Relaxed structures from a DFT study of Mo(CH3C(CH2)(CH3)N) adsorbed on Si-terminated tetragonal MoSi2(112)

They can include metastable forms and reference structures, such as a clean host or a free molecule. Learned potentials proposed many of the starting structures, and made any amorphous part.

A slab (C4H8Mo25NSi60), relaxed in rev-vdW-DF2 with the first 48 atoms held:
98
Lattice="12.8556 0 0 -3.222 9.6417 0 0 0 27.5" pbc="T T F"
Si 3.178 3.18 6
Si 9.606 3.18 6
Si -0.039 6.394 6
Si 6.389 6.394 6
Si 3.172 9.608 6
Si 9.6 9.608 6
Si 5.609 2.397 6.673
Si 12.036 2.397 6.673
Si 2.392 5.611 6.673
Si 8.82 5.611 6.673
Si -0.825 8.825 6.673
Si 5.603 8.825 6.673
Mo 1.581 1.583 7.321
Mo 8.009 1.583 7.321
Mo 4.793 4.797 7.321
Mo 11.22 4.797 7.321
Mo 1.576 8.011 7.321
Mo 8.004 8.011 7.321
Si 3.982 0.769 7.968
Si 10.41 0.769 7.968
Si 0.765 3.983 7.968
Si 7.193 3.983 7.968
Si 3.977 7.197 7.968
Si 10.404 7.197 7.968
Si 3.196 3.199 8.641
Si 9.624 3.199 8.641
Si -0.02 6.413 8.641
Si 6.407 6.413 8.641
Si 3.191 9.627 8.641
Si 9.619 9.627 8.641
Mo 5.597 2.385 9.289
Mo 12.024 2.385 9.289
Mo 2.38 5.599 9.289
Mo 8.808 5.599 9.289
Mo -0.836 8.813 9.289
Mo 5.591 8.813 9.289
Si 1.57 1.571 9.937
Si 7.997 1.571 9.937
Si 4.781 4.785 9.937
Si 11.209 4.785 9.937
Si 1.564 7.999 9.937
Si 7.992 7.999 9.937
Si 4 0.787 10.609
Si 10.428 0.787 10.609
Si 0.784 4.001 10.609
Si 7.212 4.001 10.609
Si 3.995 7.215 10.609
Si 10.423 7.215 10.609
Mo 3.187 3.186 11.238
Mo 9.621 3.192 11.261
Mo -0.02 6.408 11.282
Mo 6.399 6.4 11.26
Mo 3.182 9.639 11.276
Mo 9.618 9.616 11.26
Si 8.813 5.611 11.846
Si -0.822 8.827 11.846
Si 5.613 2.387 11.886
Si 12.036 2.395 11.851
Si 2.39 5.611 11.857
Si 5.604 8.829 11.878
Si 4.783 4.798 12.54
Si 1.581 1.572 12.717
Si 11.218 4.787 12.744
Si 8.015 1.593 12.774
Si 1.6 8.014 12.758
Si 7.985 8.01 12.766
Mo 4.013 7.222 13.128
Mo 4.018 0.807 13.174
Mo 10.443 0.792 13.162
Mo 0.81 4.008 13.175
Mo 7.218 4.026 13.17
Mo -2.418 7.234 13.171
Si 3.18 3.178 13.867
Si 9.624 3.164 13.867
Si -0.008 6.397 13.87
Si 6.385 6.394 13.886
Si 3.236 9.62 13.87
Si 9.605 9.591 13.864
Si -0.705 2.362 14.317
Si 8.918 5.609 14.313
Si -0.749 8.867 14.316
Si 5.583 2.498 14.442
Si 2.52 5.585 14.36
Si 5.752 8.732 14.522
Mo 4.827 4.97 15.179
H 3.118 8.017 16.379
C 5.886 8.468 16.43
N 5.045 6.113 16.525
H 6.962 8.253 16.573
H 5.701 9.444 16.914
C 5.046 7.391 17.198
C 3.59 7.865 17.361
H 3.008 7.112 17.912
H 3.561 8.814 17.917
H 6.707 6.802 18.484
C 5.681 7.184 18.588
H 5.711 8.135 19.14
H 5.094 6.456 19.167

A slab (C4H8Mo25NSi60), relaxed in rev-vdW-DF2 with the first 48 atoms held:
98
Lattice="12.8556 0 0 -3.222 9.6417 0 0 0 27.5" pbc="T T F"
Si 3.178 3.18 6
Si 9.606 3.18 6
Si -0.039 6.394 6
Si 6.389 6.394 6
Si 3.172 9.608 6
Si 9.6 9.608 6
Si 5.609 2.397 6.673
Si 12.036 2.397 6.673
Si 2.392 5.611 6.673
Si 8.82 5.611 6.673
Si -0.825 8.825 6.673
Si 5.603 8.825 6.673
Mo 1.581 1.583 7.321
Mo 8.009 1.583 7.321
Mo 4.793 4.797 7.321
Mo 11.22 4.797 7.321
Mo 1.576 8.011 7.321
Mo 8.004 8.011 7.321
Si 3.982 0.769 7.968
Si 10.41 0.769 7.968
Si 0.765 3.983 7.968
Si 7.193 3.983 7.968
Si 3.977 7.197 7.968
Si 10.404 7.197 7.968
Si 3.196 3.199 8.641
Si 9.624 3.199 8.641
Si -0.02 6.413 8.641
Si 6.407 6.413 8.641
Si 3.191 9.627 8.641
Si 9.619 9.627 8.641
Mo 5.597 2.385 9.289
Mo 12.024 2.385 9.289
Mo 2.38 5.599 9.289
Mo 8.808 5.599 9.289
Mo -0.836 8.813 9.289
Mo 5.591 8.813 9.289
Si 1.57 1.571 9.937
Si 7.997 1.571 9.937
Si 4.781 4.785 9.937
Si 11.209 4.785 9.937
Si 1.564 7.999 9.937
Si 7.992 7.999 9.937
Si 4 0.787 10.609
Si 10.428 0.787 10.609
Si 0.784 4.001 10.609
Si 7.212 4.001 10.609
Si 3.995 7.215 10.609
Si 10.423 7.215 10.609
Mo 6.404 6.403 11.24
Mo 3.183 3.189 11.266
Mo 9.613 3.212 11.264
Mo -0.028 6.407 11.261
Mo 3.195 9.607 11.269
Mo 9.617 9.61 11.309
Si 5.608 2.385 11.845
Si 12.033 2.417 11.857
Si 2.394 5.614 11.859
Si 8.82 5.607 11.9
Si -0.846 8.821 11.923
Si 5.596 8.826 11.889
Si 7.991 8.036 12.569
Si 1.625 1.603 12.72
Si 8.009 1.557 12.725
Si 4.79 4.756 12.716
Si 11.193 4.831 12.677
Si 1.618 7.997 12.67
Mo 10.407 0.813 13.142
Mo 7.226 3.985 13.146
Mo 4.029 0.782 13.15
Mo 0.804 4.048 13.158
Mo 4.033 7.219 13.189
Mo 10.422 7.245 13.272
Si -0.042 6.311 13.829
Si 6.427 6.337 13.807
Si 12.743 0.322 13.857
Si 3.211 3.106 13.887
Si 9.595 3.18 13.85
Si 3.217 9.57 13.872
Si 5.792 2.304 14.317
Si 2.641 5.478 14.337
Si 11.955 2.627 14.35
Si 8.708 5.55 14.536
Si -0.206 8.556 14.486
Si 5.842 8.709 14.46
N -2.822 8.665 14.926
Mo 8.089 7.808 15.061
H 1.516 1.338 16.08
C -0.77 8.416 16.317
C -2.237 8.871 16.325
H -0.675 7.358 16.612
C 0.905 0.702 16.739
H -0.133 1.07 16.722
H -0.155 9.024 16.996
H 9.837 6.959 17.08
H 8.676 8.359 17.227
C 9.753 8.036 17.276
H 1.287 0.806 17.766
H 10.035 8.218 18.325

A slab (C4H8Mo25NSi60), relaxed in rev-vdW-DF2 with the first 48 atoms held:
98
Lattice="12.8556 0 0 -3.222 9.6417 0 0 0 27.5" pbc="T T F"
Si 3.178 3.18 6
Si 9.606 3.18 6
Si -0.039 6.394 6
Si 6.389 6.394 6
Si 3.172 9.608 6
Si 9.6 9.608 6
Si 5.609 2.397 6.673
Si 12.036 2.397 6.673
Si 2.392 5.611 6.673
Si 8.82 5.611 6.673
Si -0.825 8.825 6.673
Si 5.603 8.825 6.673
Mo 1.581 1.583 7.321
Mo 8.009 1.583 7.321
Mo 4.793 4.797 7.321
Mo 11.22 4.797 7.321
Mo 1.576 8.011 7.321
Mo 8.004 8.011 7.321
Si 3.982 0.769 7.968
Si 10.41 0.769 7.968
Si 0.765 3.983 7.968
Si 7.193 3.983 7.968
Si 3.977 7.197 7.968
Si 10.404 7.197 7.968
Si 3.196 3.199 8.641
Si 9.624 3.199 8.641
Si -0.02 6.413 8.641
Si 6.407 6.413 8.641
Si 3.191 9.627 8.641
Si 9.619 9.627 8.641
Mo 5.597 2.385 9.289
Mo 12.024 2.385 9.289
Mo 2.38 5.599 9.289
Mo 8.808 5.599 9.289
Mo -0.836 8.813 9.289
Mo 5.591 8.813 9.289
Si 1.57 1.571 9.937
Si 7.997 1.571 9.937
Si 4.781 4.785 9.937
Si 11.209 4.785 9.937
Si 1.564 7.999 9.937
Si 7.992 7.999 9.937
Si 4 0.787 10.609
Si 10.428 0.787 10.609
Si 0.784 4.001 10.609
Si 7.212 4.001 10.609
Si 3.995 7.215 10.609
Si 10.423 7.215 10.609
Mo 3.185 3.191 11.264
Mo 9.623 3.196 11.265
Mo -0.019 6.399 11.256
Mo 6.396 6.413 11.251
Mo 3.192 9.615 11.274
Mo 9.597 9.619 11.286
Si 5.622 2.388 11.854
Si 12.03 2.389 11.902
Si 2.384 5.611 11.856
Si 8.826 5.601 11.885
Si -0.819 8.821 11.851
Si 5.592 8.831 11.866
Si 8.014 8.001 12.52
Si 1.585 1.603 12.715
Si 4.777 4.792 12.718
Si 11.234 4.813 12.701
Si 8.01 1.585 12.76
Si 1.574 8.005 12.755
Mo 4.02 0.813 13.168
Mo 10.435 0.784 13.225
Mo 0.785 4.006 13.197
Mo 7.225 4.024 13.166
Mo -2.41 7.227 13.166
Mo 3.998 7.217 13.195
Si 9.637 3.24 13.809
Si 6.427 6.42 13.848
Si 6.4 0.033 13.868
Si 3.152 3.179 13.866
Si -0.046 6.39 13.862
Si -3.178 9.621 13.901
Si 5.561 2.589 14.342
Si 2.445 5.629 14.331
Si -0.702 8.82 14.329
Si 5.612 8.824 14.399
Si 8.767 5.693 14.461
Si 11.912 2.49 14.55
Mo 8.068 8.059 14.952
N 10.045 0.126 15.29
H 8.747 2.425 16.107
C 11.514 1.901 16.366
C 10.295 0.934 16.532
H -0.418 1.415 16.725
C 9.023 1.705 16.893
H 8.177 1.012 17.023
H 11.356 2.784 17.008
H 8.286 8.954 17.38
C 7.389 9.557 17.641
H 9.167 2.264 17.83
H 6.54 8.875 17.804
H 10.845 0.418 18.591

A slab (C4H8Mo25NSi60), relaxed in rev-vdW-DF2 with the first 48 atoms held:
98
Lattice="12.8556 0 0 -3.222 9.6417 0 0 0 27.5" pbc="T T F"
Si 3.178 3.18 6
Si 9.606 3.18 6
Si -0.039 6.394 6
Si 6.389 6.394 6
Si 3.172 9.608 6
Si 9.6 9.608 6
Si 5.609 2.397 6.673
Si 12.036 2.397 6.673
Si 2.392 5.611 6.673
Si 8.82 5.611 6.673
Si -0.825 8.825 6.673
Si 5.603 8.825 6.673
Mo 1.581 1.583 7.321
Mo 8.009 1.583 7.321
Mo 4.793 4.797 7.321
Mo 11.22 4.797 7.321
Mo 1.576 8.011 7.321
Mo 8.004 8.011 7.321
Si 3.982 0.769 7.968
Si 10.41 0.769 7.968
Si 0.765 3.983 7.968
Si 7.193 3.983 7.968
Si 3.977 7.197 7.968
Si 10.404 7.197 7.968
Si 3.196 3.199 8.641
Si 9.624 3.199 8.641
Si -0.02 6.413 8.641
Si 6.407 6.413 8.641
Si 3.191 9.627 8.641
Si 9.619 9.627 8.641
Mo 5.597 2.385 9.289
Mo 12.024 2.385 9.289
Mo 2.38 5.599 9.289
Mo 8.808 5.599 9.289
Mo -0.836 8.813 9.289
Mo 5.591 8.813 9.289
Si 1.57 1.571 9.937
Si 7.997 1.571 9.937
Si 4.781 4.785 9.937
Si 11.209 4.785 9.937
Si 1.564 7.999 9.937
Si 7.992 7.999 9.937
Si 4 0.787 10.609
Si 10.428 0.787 10.609
Si 0.784 4.001 10.609
Si 7.212 4.001 10.609
Si 3.995 7.215 10.609
Si 10.423 7.215 10.609
Mo -0.029 6.401 11.238
Mo 3.187 3.209 11.275
Mo 9.624 3.188 11.26
Mo 6.406 6.404 11.263
Mo 3.184 9.616 11.263
Mo 9.618 9.621 11.283
Si 12.037 2.401 11.846
Si 5.593 8.826 11.841
Si 5.604 2.404 11.891
Si 2.399 5.598 11.882
Si 8.82 5.607 11.852
Si -0.828 8.824 11.863
Si 1.566 8.007 12.537
Si 8.009 1.588 12.739
Si 11.222 4.783 12.717
Si 8.007 7.995 12.732
Si 1.605 1.582 12.754
Si 4.794 4.8 12.781
Mo 4.018 0.789 13.133
Mo 10.444 0.806 13.171
Mo 0.798 4.022 13.171
Mo 7.232 4.005 13.165
Mo -2.408 7.224 13.176
Mo 4.002 7.243 13.171
Si 3.235 3.173 13.869
Si 9.621 3.153 13.867
Si -0.04 6.388 13.861
Si 6.414 6.351 13.871
Si 3.174 9.606 13.879
Si 9.634 9.603 13.872
Si -0.709 2.406 14.314
Si 8.972 5.547 14.317
Si 5.779 8.75 14.297
Si 2.366 5.714 14.432
Si -0.689 8.802 14.384
Si 5.84 2.252 14.541
Mo 1.643 8.164 15.179
H 7.898 0.676 16.433
C 5.533 2.083 16.454
N 2.149 9.229 16.512
H 4.457 2.3 16.57
H 6.08 2.895 16.962
C 5.855 0.754 17.213
C 7.378 0.613 17.401
H 4.397 9.288 17.865
H 7.753 1.421 18.048
H 4.073 0.842 18.466
C 5.164 0.798 18.591
H 5.492 1.684 19.153
H 2.192 9.538 19.169

A slab (C4H8Mo25NSi60), relaxed in rev-vdW-DF2 with the first 48 atoms held:
98
Lattice="12.8556 0 0 -3.222 9.6417 0 0 0 27.5" pbc="T T F"
Si 3.178 3.18 6
Si 9.606 3.18 6
Si -0.039 6.394 6
Si 6.389 6.394 6
Si 3.172 9.608 6
Si 9.6 9.608 6
Si 5.609 2.397 6.673
Si 12.036 2.397 6.673
Si 2.392 5.611 6.673
Si 8.82 5.611 6.673
Si -0.825 8.825 6.673
Si 5.603 8.825 6.673
Mo 1.581 1.583 7.321
Mo 8.009 1.583 7.321
Mo 4.793 4.797 7.321
Mo 11.22 4.797 7.321
Mo 1.576 8.011 7.321
Mo 8.004 8.011 7.321
Si 3.982 0.769 7.968
Si 10.41 0.769 7.968
Si 0.765 3.983 7.968
Si 7.193 3.983 7.968
Si 3.977 7.197 7.968
Si 10.404 7.197 7.968
Si 3.196 3.199 8.641
Si 9.624 3.199 8.641
Si -0.02 6.413 8.641
Si 6.407 6.413 8.641
Si 3.191 9.627 8.641
Si 9.619 9.627 8.641
Mo 5.597 2.385 9.289
Mo 12.024 2.385 9.289
Mo 2.38 5.599 9.289
Mo 8.808 5.599 9.289
Mo -0.836 8.813 9.289
Mo 5.591 8.813 9.289
Si 1.57 1.571 9.937
Si 7.997 1.571 9.937
Si 4.781 4.785 9.937
Si 11.209 4.785 9.937
Si 1.564 7.999 9.937
Si 7.992 7.999 9.937
Si 4 0.787 10.609
Si 10.428 0.787 10.609
Si 0.784 4.001 10.609
Si 7.212 4.001 10.609
Si 3.995 7.215 10.609
Si 10.423 7.215 10.609
Mo 9.614 3.192 11.245
Mo 3.181 3.195 11.256
Mo -0.027 6.394 11.297
Mo 6.404 6.402 11.267
Mo 3.182 9.616 11.262
Mo 9.6 9.622 11.259
Si 5.618 8.804 11.83
Si 5.609 2.396 11.855
Si 12.039 2.382 11.944
Si 2.395 5.607 11.871
Si 8.799 5.622 11.888
Si -0.836 8.838 11.86
Si 11.234 4.766 12.509
Si 1.56 1.608 12.744
Si 7.994 1.583 12.707
Si 4.783 4.806 12.749
Si 1.583 8.026 12.723
Si 8.008 8 12.757
Mo 4.02 0.816 13.16
Mo 10.437 0.778 13.175
Mo 7.218 4.007 13.161
Mo -2.405 7.22 13.176
Mo 4.019 7.235 13.173
Mo 0.808 4.053 13.3
Si 3.183 3.199 13.82
Si 9.582 3.282 13.832
Si 9.618 9.626 13.849
Si 6.359 0.007 13.856
Si 6.42 6.426 13.859
Si -0.058 6.503 13.917
Si -0.831 8.953 14.348
Si 5.505 9.027 14.286
Si 5.591 2.547 14.361
Si 2.455 5.717 14.359
Si 8.847 5.632 14.474
Mo 11.158 4.928 14.947
Si 11.411 2.073 14.993
N -0.206 3.351 15.039
H 1.623 1.712 16.282
C 0.048 3.179 16.542
H 2.213 3.377 16.547
C 1.441 2.647 16.835
C 11.79 2.125 16.861
H 0.509 5.295 16.853
H -1.246 4.889 17.133
C -0.185 4.526 17.23
H 12.186 1.183 17.268
H 10.994 2.492 17.525
H 1.542 2.442 17.913
H -0.05 4.44 18.32
